Relaxed surfaces of MnInCr4Se8 (F-43m)

Miller indices refer to the conventional cell with roughly a = 10.8 Å. A slab's termination, or an adsorbate's site, needn't be the most stable one. Unless it was free, the lattice is the bulk crystal's, which may come from another functional.

A (100) slab (16 Cr, 4 In, 4 Mn and 32 Se atoms, net moment 69.5 μB), relaxed in RPBE with the first 26 atoms held:
56
Lattice="7.7571 0 0 0 15.5142 0 0 0 25.3102" pbc="T T F"
Se 1.771 3.879 11.165
Se 5.986 3.879 11.165
Se 1.771 11.636 11.165
Se 5.986 11.636 11.165
Cr 0 1.97 11.262
Cr 0 5.787 11.262
Cr 0 9.728 11.262
Cr 0 13.544 11.262
Se 1.687 0 11.462
Se 6.07 0 11.462
Se 1.687 7.757 11.462
Se 6.07 7.757 11.462
Mn 3.879 3.879 12.655
Mn 3.879 11.636 12.655
Se 0 1.687 13.848
Se 0 6.07 13.848
Se 0 9.444 13.848
Se 0 13.827 13.848
Cr 1.97 0 14.048
Cr 5.787 0 14.048
Cr 1.97 7.757 14.048
Cr 5.787 7.757 14.048
Se 3.879 1.771 14.145
Se 3.879 5.986 14.145
Se 3.879 9.528 14.145
Se 3.879 13.743 14.145
Se 3.879 2.307 8.168
Se 3.879 5.561 8.21
Se 3.879 9.953 8.21
Se 3.879 13.207 8.168
Se 0 2.286 8.495
Se 0 13.228 8.495
Cr 1.961 3.96 8.697
Cr 5.796 3.96 8.697
Se 0 5.62 8.706
Se 0 9.895 8.706
Cr 1.961 11.554 8.697
Cr 5.796 11.554 8.697
Mn 0 0 9.232
In 3.879 0 9.579
In 3.879 7.757 9.748
In 0 3.983 15.655
In 0 11.532 15.655
Mn 0 0 16.049
Cr 3.879 2.054 16.622
Cr 3.879 5.894 16.601
Se 2.161 7.757 16.606
Se 5.597 7.757 16.606
Cr 3.879 9.62 16.601
Cr 3.879 13.46 16.622
Se 2.265 0 16.816
Se 5.492 0 16.816
Se 2.25 3.939 17.126
Se 5.507 3.939 17.126
Se 2.25 11.575 17.126
Se 5.507 11.575 17.126

A (100) slab with H added as an adsorbate (16 Cr, 1 H, 4 In, 4 Mn and 32 Se atoms, net moment 69.2 μB), relaxed in RPBE with the first 41 atoms held:
57
Lattice="7.7571 0 0 0 15.5142 0 0 0 25.3102" pbc="T T F"
Se 2.25 3.939 6.934
Se 5.507 3.939 6.934
Se 2.25 11.575 6.934
Se 5.507 11.575 6.934
Se 2.265 0 7.244
Se 5.492 0 7.244
Cr 3.879 2.054 7.438
Cr 3.879 13.46 7.438
Cr 3.879 5.894 7.459
Se 2.161 7.757 7.454
Se 5.597 7.757 7.454
Cr 3.879 9.62 7.459
Mn 0 0 8.011
In 0 3.983 8.406
In 0 11.532 8.406
Se 3.879 1.771 9.915
Se 3.879 5.986 9.915
Se 3.879 9.528 9.915
Se 3.879 13.743 9.915
Cr 1.97 0 10.012
Cr 5.787 0 10.012
Cr 1.97 7.757 10.012
Cr 5.787 7.757 10.012
Se 0 1.687 10.212
Se 0 6.07 10.212
Se 0 9.444 10.212
Se 0 13.827 10.212
Mn 3.879 3.879 11.405
Mn 3.879 11.636 11.405
Se 1.687 0 12.598
Se 6.07 0 12.598
Se 1.687 7.757 12.598
Se 6.07 7.757 12.598
Cr 0 1.97 12.798
Cr 0 5.787 12.798
Cr 0 9.728 12.798
Cr 0 13.544 12.798
Se 1.771 3.879 12.895
Se 5.986 3.879 12.895
Se 1.771 11.636 12.895
Se 5.986 11.636 12.895
In 3.881 7.757 14.292
In 3.948 0 14.695
Mn 7.143 0 15.114
Se 7.72 5.661 15.348
Se 7.72 9.853 15.348
Cr 1.93 4.032 15.356
Cr 5.777 3.986 15.366
Cr 1.93 11.482 15.356
Cr 5.777 11.528 15.366
Se 0.002 2.316 15.476
Se 0.002 13.198 15.476
H 5.634 0 15.853
Se 3.789 2.416 15.899
Se 3.867 5.606 15.863
Se 3.867 9.908 15.863
Se 3.789 13.099 15.899

A (100) slab with H added as an adsorbate (16 Cr, 1 H, 4 In, 4 Mn and 32 Se atoms, net moment 69.4 μB), relaxed in RPBE with the first 41 atoms held:
57
Lattice="7.7571 0 0 0 15.5142 0 0 0 25.3102" pbc="T T F"
Se 3.879 2.307 6.918
Se 3.879 13.207 6.918
Se 3.879 5.561 6.96
Se 3.879 9.953 6.96
Se 0 2.286 7.245
Se 0 13.228 7.245
Cr 1.961 3.96 7.447
Cr 5.796 3.96 7.447
Cr 1.961 11.554 7.447
Cr 5.796 11.554 7.447
Se 0 5.62 7.456
Se 0 9.895 7.456
Mn 0 0 7.982
In 3.879 0 8.329
In 3.879 7.757 8.498
Se 1.771 3.879 9.915
Se 5.986 3.879 9.915
Se 1.771 11.636 9.915
Se 5.986 11.636 9.915
Cr 0 1.97 10.012
Cr 0 5.787 10.012
Cr 0 9.728 10.012
Cr 0 13.544 10.012
Se 1.687 0 10.212
Se 6.07 0 10.212
Se 1.687 7.757 10.212
Se 6.07 7.757 10.212
Mn 3.879 3.879 11.405
Mn 3.879 11.636 11.405
Se 0 1.687 12.598
Se 0 6.07 12.598
Se 0 9.444 12.598
Se 0 13.827 12.598
Cr 1.97 0 12.798
Cr 5.787 0 12.798
Cr 1.97 7.757 12.798
Cr 5.787 7.757 12.798
Se 3.879 1.771 12.895
Se 3.879 5.986 12.895
Se 3.879 9.528 12.895
Se 3.879 13.743 12.895
In 0 3.932 14.362
In 0 11.577 14.588
Mn 0 14.783 15.118
Cr 3.879 5.863 15.345
Cr 3.879 2.072 15.362
Se 2.142 7.699 15.351
Se 5.615 7.699 15.351
Cr 3.879 9.53 15.351
Cr 3.879 13.412 15.389
Se 2.266 -0.001 15.468
Se 5.491 -0.001 15.468
H 0 13.282 15.82
Se 2.232 3.923 15.866
Se 5.525 3.923 15.866
Se 2.32 11.451 15.91
Se 5.438 11.451 15.91

A (100) slab with H added as an adsorbate (16 Cr, 1 H, 4 In, 4 Mn and 32 Se atoms, net moment 69 μB), relaxed in RPBE with the first 41 atoms held:
57
Lattice="7.7571 0 0 0 15.5142 0 0 0 25.3102" pbc="T T F"
Se 2.25 3.939 6.934
Se 5.507 3.939 6.934
Se 2.25 11.575 6.934
Se 5.507 11.575 6.934
Se 2.265 0 7.244
Se 5.492 0 7.244
Cr 3.879 2.054 7.438
Cr 3.879 13.46 7.438
Cr 3.879 5.894 7.459
Se 2.161 7.757 7.454
Se 5.597 7.757 7.454
Cr 3.879 9.62 7.459
Mn 0 0 8.011
In 0 3.983 8.406
In 0 11.532 8.406
Se 3.879 1.771 9.915
Se 3.879 5.986 9.915
Se 3.879 9.528 9.915
Se 3.879 13.743 9.915
Cr 1.97 0 10.012
Cr 5.787 0 10.012
Cr 1.97 7.757 10.012
Cr 5.787 7.757 10.012
Se 0 1.687 10.212
Se 0 6.07 10.212
Se 0 9.444 10.212
Se 0 13.827 10.212
Mn 3.879 3.879 11.405
Mn 3.879 11.636 11.405
Se 1.687 0 12.598
Se 6.07 0 12.598
Se 1.687 7.757 12.598
Se 6.07 7.757 12.598
Cr 0 1.97 12.798
Cr 0 5.787 12.798
Cr 0 9.728 12.798
Cr 0 13.544 12.798
Se 1.771 3.879 12.895
Se 5.986 3.879 12.895
Se 1.771 11.636 12.895
Se 5.986 11.636 12.895
In 3.879 7.757 14.303
In 3.879 0 14.464
Mn 0 0 15.199
Se 0 2.351 15.427
Cr 1.99 3.997 15.369
Cr 5.767 3.997 15.369
Se 0 5.643 15.35
Se 0 9.871 15.35
Cr 1.99 11.517 15.369
Cr 5.767 11.517 15.369
Se 0 13.163 15.427
Se 3.879 2.332 15.902
Se 3.879 5.599 15.894
Se 3.879 9.916 15.894
Se 3.879 13.182 15.902
H 0 0 16.775

A (100) slab with OH added as an adsorbate (16 Cr, 1 H, 4 In, 4 Mn, 1 O and 32 Se atoms, net moment 69.2 μB), relaxed in RPBE with the first 41 atoms held:
58
Lattice="7.7571 0 0 0 15.5142 0 0 0 25.3102" pbc="T T F"
Se 2.25 3.939 6.934
Se 5.507 3.939 6.934
Se 2.25 11.575 6.934
Se 5.507 11.575 6.934
Se 2.265 0 7.244
Se 5.492 0 7.244
Cr 3.879 2.054 7.438
Cr 3.879 13.46 7.438
Cr 3.879 5.894 7.459
Se 2.161 7.757 7.454
Se 5.597 7.757 7.454
Cr 3.879 9.62 7.459
Mn 0 0 8.011
In 0 3.983 8.406
In 0 11.532 8.406
Se 3.879 1.771 9.915
Se 3.879 5.986 9.915
Se 3.879 9.528 9.915
Se 3.879 13.743 9.915
Cr 1.97 0 10.012
Cr 5.787 0 10.012
Cr 1.97 7.757 10.012
Cr 5.787 7.757 10.012
Se 0 1.687 10.212
Se 0 6.07 10.212
Se 0 9.444 10.212
Se 0 13.827 10.212
Mn 3.879 3.879 11.405
Mn 3.879 11.636 11.405
Se 1.687 0 12.598
Se 6.07 0 12.598
Se 1.687 7.757 12.598
Se 6.07 7.757 12.598
Cr 0 1.97 12.798
Cr 0 5.787 12.798
Cr 0 9.728 12.798
Cr 0 13.544 12.798
Se 1.771 3.879 12.895
Se 5.986 3.879 12.895
Se 1.771 11.636 12.895
Se 5.986 11.636 12.895
In 3.879 7.755 14.333
In 3.878 0.001 14.355
Se 0 2.142 15.393
Cr 1.946 3.89 15.367
Cr 5.812 3.89 15.367
Se 0 5.553 15.359
Se 0 9.96 15.361
Cr 1.948 11.621 15.368
Cr 5.81 11.621 15.368
Se 0 13.374 15.405
Se 3.879 5.505 15.818
Se 3.879 10.005 15.822
Se 3.879 2.232 15.862
Se 3.879 13.281 15.865
Mn 7.743 0.002 16.754
O 7.722 0.125 18.587
H 7.706 14.864 19.168

A (100) slab with OH added as an adsorbate (16 Cr, 1 H, 4 In, 4 Mn, 1 O and 32 Se atoms, net moment 69.2 μB), relaxed in RPBE with the first 41 atoms held:
58
Lattice="7.7571 0 0 0 15.5142 0 0 0 25.3102" pbc="T T F"
Se 2.25 3.939 6.934
Se 5.507 3.939 6.934
Se 2.25 11.575 6.934
Se 5.507 11.575 6.934
Se 2.265 0 7.244
Se 5.492 0 7.244
Cr 3.879 2.054 7.438
Cr 3.879 13.46 7.438
Cr 3.879 5.894 7.459
Se 2.161 7.757 7.454
Se 5.597 7.757 7.454
Cr 3.879 9.62 7.459
Mn 0 0 8.011
In 0 3.983 8.406
In 0 11.532 8.406
Se 3.879 1.771 9.915
Se 3.879 5.986 9.915
Se 3.879 9.528 9.915
Se 3.879 13.743 9.915
Cr 1.97 0 10.012
Cr 5.787 0 10.012
Cr 1.97 7.757 10.012
Cr 5.787 7.757 10.012
Se 0 1.687 10.212
Se 0 6.07 10.212
Se 0 9.444 10.212
Se 0 13.827 10.212
Mn 3.879 3.879 11.405
Mn 3.879 11.636 11.405
Se 1.687 0 12.598
Se 6.07 0 12.598
Se 1.687 7.757 12.598
Se 6.07 7.757 12.598
Cr 0 1.97 12.798
Cr 0 5.787 12.798
Cr 0 9.728 12.798
Cr 0 13.544 12.798
Se 1.771 3.879 12.895
Se 5.986 3.879 12.895
Se 1.771 11.636 12.895
Se 5.986 11.636 12.895
In 3.891 7.72 14.299
In 3.794 15.32 14.281
Se 0.17 2.18 15.343
Se 7.686 5.644 15.322
Cr 5.922 3.815 15.361
Se 7.73 9.928 15.363
Cr 1.922 11.563 15.389
Cr 5.777 11.572 15.362
Se 7.635 13.402 15.425
Cr 1.858 4.123 15.588
Mn 6.544 0.155 15.743
Se 4.009 5.484 15.782
Se 3.853 9.939 15.826
Se 3.841 13.193 15.903
Se 4.548 1.654 16.081
O 1.913 3.782 17.391
H 2.393 4.436 17.929

A (100) slab (16 Cr, 4 In, 4 Mn and 32 Se atoms, net moment 69.7 μB), relaxed in RPBE with the first 41 atoms held:
56
Lattice="7.7571 0 0 0 15.5142 0 0 0 25.3102" pbc="T T F"
Se 2.25 3.939 6.934
Se 5.507 3.939 6.934
Se 2.25 11.575 6.934
Se 5.507 11.575 6.934
Se 2.265 0 7.244
Se 5.492 0 7.244
Cr 3.879 2.054 7.438
Cr 3.879 13.46 7.438
Cr 3.879 5.894 7.459
Se 2.161 7.757 7.454
Se 5.597 7.757 7.454
Cr 3.879 9.62 7.459
Mn 0 0 8.011
In 0 3.983 8.406
In 0 11.532 8.406
Se 3.879 1.771 9.915
Se 3.879 5.986 9.915
Se 3.879 9.528 9.915
Se 3.879 13.743 9.915
Cr 1.97 0 10.012
Cr 5.787 0 10.012
Cr 1.97 7.757 10.012
Cr 5.787 7.757 10.012
Se 0 1.687 10.212
Se 0 6.07 10.212
Se 0 9.444 10.212
Se 0 13.827 10.212
Mn 3.879 3.879 11.405
Mn 3.879 11.636 11.405
Se 1.687 0 12.598
Se 6.07 0 12.598
Se 1.687 7.757 12.598
Se 6.07 7.757 12.598
Cr 0 1.97 12.798
Cr 0 5.787 12.798
Cr 0 9.728 12.798
Cr 0 13.544 12.798
Se 1.771 3.879 12.895
Se 5.986 3.879 12.895
Se 1.771 11.636 12.895
Se 5.986 11.636 12.895
In 3.876 7.757 14.326
In 3.691 0 14.492
Mn 6.578 0 15.187
Se 7.703 2.176 15.44
Cr 1.967 3.941 15.382
Cr 5.801 3.936 15.368
Se 0.001 5.581 15.362
Se 0.001 9.933 15.362
Cr 1.967 11.573 15.382
Cr 5.801 11.578 15.368
Se 7.703 13.338 15.44
Se 3.885 5.546 15.853
Se 3.884 9.968 15.853
Se 3.876 2.299 15.964
Se 3.875 13.215 15.964

A (100) slab (16 Cr, 4 In, 4 Mn and 32 Se atoms, net moment 72 μB), relaxed in r2SCAN with the first 29 atoms held:
56
Lattice="7.6367 0 0 0 15.2735 0 0 0 25.14" pbc="T T F"
Se 3.818 2.211 6.981
Se 3.818 5.522 6.958
Se 3.818 9.751 6.958
Se 3.818 13.062 6.981
Se 0 2.271 7.162
Se 0 13.003 7.162
Cr 1.926 3.917 7.41
Cr 5.71 3.917 7.41
Se 0 5.582 7.426
Se 0 9.691 7.426
Cr 1.926 11.357 7.41
Cr 5.71 11.357 7.41
Mn 0 0 7.837
In 3.818 0 8.373
In 3.818 7.637 8.478
Cr 0 1.942 9.947
Se 1.751 3.818 9.858
Se 5.885 3.818 9.858
Cr 0 5.695 9.947
Cr 0 9.579 9.947
Se 1.751 11.455 9.858
Se 5.885 11.455 9.858
Cr 0 13.331 9.947
Se 1.686 0 10.127
Se 5.95 0 10.127
Se 1.686 7.637 10.127
Se 5.95 7.637 10.127
Mn 3.818 3.818 11.32
Mn 3.818 11.455 11.32
Se 0 5.915 12.551
Se 0 9.359 12.551
Se 3.818 1.751 12.703
Se 3.818 5.924 12.665
Cr 1.92 7.637 12.677
Cr 5.716 7.637 12.677
Se 3.818 9.35 12.665
Se 3.818 13.522 12.703
Cr 2.022 0 12.798
Cr 5.615 0 12.798
Se 0 1.709 12.832
Se 0 13.564 12.832
In 0 3.952 14.355
In 0 11.322 14.355
Mn 0 0 14.857
Cr 3.818 5.813 15.132
Cr 3.818 9.46 15.132
Cr 3.818 2.037 15.237
Se 2.101 7.637 15.177
Se 5.536 7.637 15.177
Cr 3.818 13.237 15.237
Se 2.269 0 15.495
Se 5.367 0 15.495
Se 2.193 3.922 15.717
Se 5.443 3.922 15.717
Se 2.193 11.351 15.717
Se 5.443 11.351 15.717

A (100) slab with H added as an adsorbate (16 Cr, 1 H, 4 In, 4 Mn and 32 Se atoms, net moment 70.9 μB), relaxed in r2SCAN with the first 29 atoms held:
57
Lattice="7.6367 0 0 0 15.2735 0 0 0 25.14" pbc="T T F"
Se 3.818 2.211 6.981
Se 3.818 5.522 6.958
Se 3.818 9.751 6.958
Se 3.818 13.062 6.981
Se 0 2.271 7.162
Se 0 13.003 7.162
Cr 1.926 3.917 7.41
Cr 5.71 3.917 7.41
Se 0 5.582 7.426
Se 0 9.691 7.426
Cr 1.926 11.357 7.41
Cr 5.71 11.357 7.41
Mn 0 0 7.837
In 3.818 0 8.373
In 3.818 7.637 8.478
Cr 0 1.942 9.947
Se 1.751 3.818 9.858
Se 5.885 3.818 9.858
Cr 0 5.695 9.947
Cr 0 9.579 9.947
Se 1.751 11.455 9.858
Se 5.885 11.455 9.858
Cr 0 13.331 9.947
Se 1.686 0 10.127
Se 5.95 0 10.127
Se 1.686 7.637 10.127
Se 5.95 7.637 10.127
Mn 3.818 3.818 11.32
Mn 3.818 11.455 11.32
Se 0 5.925 12.541
Se 0 9.362 12.547
Se 3.818 1.777 12.74
Se 3.818 5.931 12.659
Cr 1.919 7.64 12.673
Cr 5.718 7.64 12.673
Se 3.818 9.352 12.664
Se 3.818 13.539 12.68
Cr 2.027 0.019 12.777
Cr 5.609 0.019 12.777
Se 0 1.706 12.828
Se 0 13.566 12.809
In 0 11.331 14.342
In 0 3.965 14.352
Mn 0 15.248 14.843
Cr 3.818 5.807 15.115
Cr 3.818 9.455 15.126
Se 2.1 7.637 15.17
Se 5.536 7.637 15.17
Cr 3.818 13.228 15.207
Cr 3.818 2.036 15.382
Se 2.274 15.259 15.408
Se 5.363 15.259 15.408
Se 2.187 3.945 15.709
Se 5.449 3.945 15.709
Se 2.194 11.351 15.699
Se 5.443 11.351 15.699
H 3.818 1.868 16.976

A (100) slab with H added as an adsorbate (16 Cr, 1 H, 4 In, 4 Mn and 32 Se atoms, net moment 71 μB), relaxed in r2SCAN with the first 29 atoms held:
57
Lattice="7.6367 0 0 0 15.2735 0 0 0 25.14" pbc="T T F"
Se 2.162 3.883 6.956
Se 5.475 3.883 6.956
Se 2.162 11.39 6.956
Se 5.475 11.39 6.956
Se 2.235 0 7.143
Se 5.402 0 7.143
Cr 3.818 2.024 7.382
Cr 3.818 5.802 7.429
Se 2.101 7.637 7.421
Se 5.536 7.637 7.421
Cr 3.818 9.471 7.429
Cr 3.818 13.25 7.382
Mn 0 0 7.866
In 0 3.909 8.412
In 0 11.364 8.412
Cr 1.942 0 9.947
Cr 5.695 0 9.947
Se 3.818 1.751 9.858
Se 3.818 5.885 9.858
Cr 1.942 7.637 9.947
Cr 5.695 7.637 9.947
Se 3.818 9.388 9.858
Se 3.818 13.522 9.858
Se 0 1.686 10.127
Se 0 5.95 10.127
Se 0 9.323 10.127
Se 0 13.587 10.127
Mn 3.818 3.818 11.32
Mn 3.818 11.455 11.32
Se 1.716 7.628 12.522
Se 5.896 7.634 12.53
Se 1.717 3.872 12.688
Se 5.873 3.867 12.708
Cr 7.61 5.724 12.703
Cr 7.631 9.523 12.685
Se 1.724 11.397 12.676
Se 5.905 11.397 12.68
Cr 7.612 2.053 12.756
Cr 7.63 13.228 12.768
Se 5.927 0.001 12.865
Se 1.687 15.268 12.851
In 3.8 7.615 14.182
In 3.8 0.034 14.528
Mn 7.635 15.272 14.874
Cr 1.942 3.96 15.149
Se 0.037 5.629 15.18
Se 7.63 9.66 15.182
Cr 1.922 11.324 15.161
Cr 5.705 11.327 15.164
Se 0.018 2.332 15.362
Cr 5.738 3.971 15.359
Se 7.634 12.941 15.444
Se 3.815 9.744 15.642
Se 3.793 5.544 15.685
Se 3.813 12.988 15.704
Se 3.789 2.292 15.761
H 5.936 3.989 16.953

A (100) slab with H added as an adsorbate (16 Cr, 1 H, 4 In, 4 Mn and 32 Se atoms, net moment 70.9 μB), relaxed in r2SCAN with the first 29 atoms held:
57
Lattice="7.6367 0 0 0 15.2735 0 0 0 25.14" pbc="T T F"
Se 2.162 3.883 6.956
Se 5.475 3.883 6.956
Se 2.162 11.39 6.956
Se 5.475 11.39 6.956
Se 2.235 0 7.143
Se 5.402 0 7.143
Cr 3.818 2.024 7.382
Cr 3.818 5.802 7.429
Se 2.101 7.637 7.421
Se 5.536 7.637 7.421
Cr 3.818 9.471 7.429
Cr 3.818 13.25 7.382
Mn 0 0 7.866
In 0 3.909 8.412
In 0 11.364 8.412
Cr 1.942 0 9.947
Cr 5.695 0 9.947
Se 3.818 1.751 9.858
Se 3.818 5.885 9.858
Cr 1.942 7.637 9.947
Cr 5.695 7.637 9.947
Se 3.818 9.388 9.858
Se 3.818 13.522 9.858
Se 0 1.686 10.127
Se 0 5.95 10.127
Se 0 9.323 10.127
Se 0 13.587 10.127
Mn 3.818 3.818 11.32
Mn 3.818 11.455 11.32
Se 1.724 7.637 12.523
Se 5.902 7.637 12.519
Se 5.867 0 12.643
Se 1.716 3.866 12.663
Se 5.904 3.87 12.674
Cr 7.629 5.741 12.679
Cr 7.629 9.532 12.679
Se 1.716 11.408 12.663
Se 5.904 11.404 12.674
Cr 7.629 2.011 12.758
Cr 7.629 13.262 12.758
Se 1.622 0 13.031
In 3.814 7.637 14.17
In 4.03 0 14.668
Mn 7.366 0 14.924
Cr 1.904 3.984 15.139
Cr 1.904 11.29 15.139
Cr 5.696 3.965 15.16
Se 7.615 5.638 15.173
Se 7.615 9.636 15.173
Cr 5.696 11.309 15.16
Se 7.627 2.357 15.375
Se 7.627 12.916 15.375
H 5.827 0 15.626
Se 3.775 2.366 15.702
Se 3.805 5.554 15.662
Se 3.805 9.719 15.662
Se 3.775 12.908 15.702

A (100) slab with OH added as an adsorbate (16 Cr, 1 H, 4 In, 4 Mn, 1 O and 32 Se atoms, net moment 70.9 μB), relaxed in r2SCAN with the first 29 atoms held:
58
Lattice="7.6367 0 0 0 15.2735 0 0 0 25.14" pbc="T T F"
Se 2.162 3.883 6.956
Se 5.475 3.883 6.956
Se 2.162 11.39 6.956
Se 5.475 11.39 6.956
Se 2.235 0 7.143
Se 5.402 0 7.143
Cr 3.818 2.024 7.382
Cr 3.818 5.802 7.429
Se 2.101 7.637 7.421
Se 5.536 7.637 7.421
Cr 3.818 9.471 7.429
Cr 3.818 13.25 7.382
Mn 0 0 7.866
In 0 3.909 8.412
In 0 11.364 8.412
Cr 1.942 0 9.947
Cr 5.695 0 9.947
Se 3.818 1.751 9.858
Se 3.818 5.885 9.858
Cr 1.942 7.637 9.947
Cr 5.695 7.637 9.947
Se 3.818 9.388 9.858
Se 3.818 13.522 9.858
Se 0 1.686 10.127
Se 0 5.95 10.127
Se 0 9.323 10.127
Se 0 13.587 10.127
Mn 3.818 3.818 11.32
Mn 3.818 11.455 11.32
Se 1.725 7.638 12.513
Se 5.902 7.637 12.506
Se 1.71 11.402 12.645
Se 1.714 3.872 12.651
Se 5.915 3.866 12.658
Cr 7.629 5.745 12.667
Cr 7.627 9.53 12.667
Se 5.913 11.407 12.663
Se 5.897 15.272 12.736
Cr 0.001 1.994 12.769
Cr 0.001 13.281 12.761
Se 1.641 0 12.977
In 3.82 7.64 14.15
In 3.993 15.261 14.723
Mn 7.414 0.004 15.044
Cr 5.709 4.005 15.143
Cr 1.91 4.053 15.119
Cr 1.904 11.235 15.106
Cr 5.704 11.28 15.144
Se 7.614 5.688 15.161
Se 7.609 9.594 15.161
Se 0.038 2.422 15.342
Se 0.028 12.86 15.32
Se 3.75 2.419 15.638
Se 3.746 12.847 15.634
Se 3.82 5.592 15.674
Se 3.813 9.69 15.67
O 5.767 15.271 16.086
H 5.664 0.758 16.67

A (100) slab with OH added as an adsorbate (16 Cr, 1 H, 4 In, 4 Mn, 1 O and 32 Se atoms, net moment 70.9 μB), relaxed in r2SCAN with the first 29 atoms held:
58
Lattice="7.6367 0 0 0 15.2735 0 0 0 25.14" pbc="T T F"
Se 3.818 2.211 6.981
Se 3.818 5.522 6.958
Se 3.818 9.751 6.958
Se 3.818 13.062 6.981
Se 0 2.271 7.162
Se 0 13.003 7.162
Cr 1.926 3.917 7.41
Cr 5.71 3.917 7.41
Se 0 5.582 7.426
Se 0 9.691 7.426
Cr 1.926 11.357 7.41
Cr 5.71 11.357 7.41
Mn 0 0 7.837
In 3.818 0 8.373
In 3.818 7.637 8.478
Cr 0 1.942 9.947
Se 1.751 3.818 9.858
Se 5.885 3.818 9.858
Cr 0 5.695 9.947
Cr 0 9.579 9.947
Se 1.751 11.455 9.858
Se 5.885 11.455 9.858
Cr 0 13.331 9.947
Se 1.686 0 10.127
Se 5.95 0 10.127
Se 1.686 7.637 10.127
Se 5.95 7.637 10.127
Mn 3.818 3.818 11.32
Mn 3.818 11.455 11.32
Se 7.635 5.921 12.519
Se 0.001 1.736 12.581
Se 3.822 1.721 12.632
Se 3.817 5.934 12.623
Se 3.816 9.33 12.633
Se 0 9.391 12.57
Cr 1.897 7.647 12.654
Cr 5.735 7.649 12.656
Se 3.82 13.563 12.652
Cr 1.951 0.019 12.772
Cr 5.691 0.016 12.78
Se 0.005 13.567 12.839
In 7.634 3.884 14.22
In 0.015 11.42 14.587
Cr 3.816 2.077 15.123
Cr 3.816 5.782 15.076
Cr 3.813 9.353 15.078
Se 2.078 7.572 15.152
Se 5.555 7.569 15.155
Cr 3.813 13.248 15.18
Se 2.269 0.074 15.306
Se 5.366 0.075 15.325
Mn 0 14.627 15.353
Se 2.169 3.896 15.625
Se 5.463 3.895 15.626
Se 5.33 11.239 15.634
Se 2.318 11.239 15.653
O 0.039 13.032 16.372
H 6.934 12.808 16.945

A (100) slab (16 Cr, 4 In, 4 Mn and 32 Se atoms, net moment 71.9 μB), relaxed in r2SCAN with the first 29 atoms held:
56
Lattice="7.6367 0 0 0 15.2735 0 0 0 25.14" pbc="T T F"
Se 2.162 3.883 6.956
Se 5.475 3.883 6.956
Se 2.162 11.39 6.956
Se 5.475 11.39 6.956
Se 2.235 0 7.143
Se 5.402 0 7.143
Cr 3.818 2.024 7.382
Cr 3.818 5.802 7.429
Se 2.101 7.637 7.421
Se 5.536 7.637 7.421
Cr 3.818 9.471 7.429
Cr 3.818 13.25 7.382
Mn 0 0 7.866
In 0 3.909 8.412
In 0 11.364 8.412
Cr 1.942 0 9.947
Cr 5.695 0 9.947
Se 3.818 1.751 9.858
Se 3.818 5.885 9.858
Cr 1.942 7.637 9.947
Cr 5.695 7.637 9.947
Se 3.818 9.388 9.858
Se 3.818 13.522 9.858
Se 0 1.686 10.127
Se 0 5.95 10.127
Se 0 9.323 10.127
Se 0 13.587 10.127
Mn 3.818 3.818 11.32
Mn 3.818 11.455 11.32
Se 1.735 7.635 12.531
Se 5.905 7.635 12.532
Se 1.732 3.873 12.681
Se 5.904 3.875 12.681
Cr 0.001 5.742 12.69
Cr 0.001 9.527 12.69
Se 1.732 11.398 12.681
Se 5.904 11.395 12.68
Cr 7.635 2.048 12.774
Cr 7.636 13.222 12.773
Se 1.702 15.271 12.863
Se 5.937 15.271 12.863
In 3.819 7.63 14.198
In 3.819 15.269 14.525
Mn 0.005 15.269 14.878
Cr 1.93 3.945 15.174
Cr 5.715 3.945 15.177
Se 0.005 5.613 15.186
Se 0.006 9.651 15.185
Cr 1.93 11.319 15.174
Cr 5.717 11.319 15.176
Se 0.005 2.326 15.446
Se 0.006 12.939 15.448
Se 3.823 2.287 15.735
Se 3.822 5.526 15.678
Se 3.823 9.737 15.675
Se 3.823 12.976 15.732
